Computed properties of MgNbVO2F8 (Cm)

This crystal was modelled from MgV2O2F8 (C2/m; itself a constructed crystal) by replacing 50% of the V by Nb in an ordered pattern.

Our DFT code relaxed the cell in r2SCAN+D3(BJ), with our DFT code's soft PAW datasets, plane waves to 500 eV, Gaussian smearing of 0.02 eV. A copy was also relaxed with the hybrid HSE06+D3(BJ) (our DFT code) and rVV10 (our DFT code).

Computing times, on virtual CPUs of a shared AMD EPYC server
Method | k-points | One run
r2SCAN+D3(BJ) (our DFT code) | 5×5×4 | 1.7 min on 1 CPU
rVV10 (our DFT code) | 5×5×4 | 58 s on 1 CPU
r2SCAN+rVV10 (our DFT code) | 5×5×4 | 72 s on 2 CPUs
SCAN+rVV10 (VASP) | 5×5×4 | not given
DD-r2SCANH (VASP) | 3×3×2 | not given
HSE06+D3(BJ) (our DFT code) | 3×3×2 | 68 s on 1 CPU
One run is the wall time to compute the 13-atom cell from scratch, at fixed geometry with those k-points, plus any analysis of its bands, orbitals and charges, which differs between methods. One run of DD-r2SCANH (VASP) leaves out the run for its permittivity. Semilocal runs correct the energies, forces and stresses of HSE06+D3(BJ) (our DFT code) for a coarse k-mesh, and a single run's time leaves them out.

HSE06+D3(BJ) (our DFT code): In tests on layered crystals, this functional made a layer's own lattice about 1% too small, and put the layers about 3% too close. The HSE06+D3(BJ) k-mesh is coarse, which can put its gap about 0.05 eV off.

Monoclinic, Cm (No. 8), with a = 8.713 Å, b = 6.534 Å, c = 7.590 Å, β = 117.6°
O 2a (0.219, 0, 0.526), 2a (0.769, 0, 0.447)
F 2a (0.108, 0, 0.830), 2a (0.883, 0, 0.180), 2a (0.458, 0, 0.136), 2a (0.555, 0, 0.865), 4b (0.167, 0.224, 0.163), 4b (0.336, 0.292, 0.841)
Mg 2a (0.004, 0, 0.013)
Nb 2a (0.308, 0, 0.777)
V 2a (0.691, 0, 0.218)

Mg has 6 F at 1.98 to 1.99 Å; Nb has 4 F at 1.94 to 1.96 and 1 O at 1.69 Å; V has 4 F at 1.82 to 1.84 and 1 O at 1.55 Å.

At 0 K, r2SCAN+D3(BJ) finds no imaginary vibration at the zone centre.

Property | r2SCAN+D3(BJ) | HSE06+D3(BJ) | rVV10
Band gap (eV) | 3.14 | 4.79 | 2.59
Formation energy (eV/atom) | −3.212 | −3.045 | −3.111
Volume per atom (Å³) | 14.73 | 14.77 | 15.08
Bulk modulus (GPa) | n/a | 25 | 25
Shear modulus (GPa) | n/a | 11 | 9

In r2SCAN+D3(BJ) the gap is direct; the valence edge is mainly O p and F p; the conduction edge is mainly V d. The hybrid DD-r2SCANH in the program VASP disagrees on the band gap, giving 7.80 eV.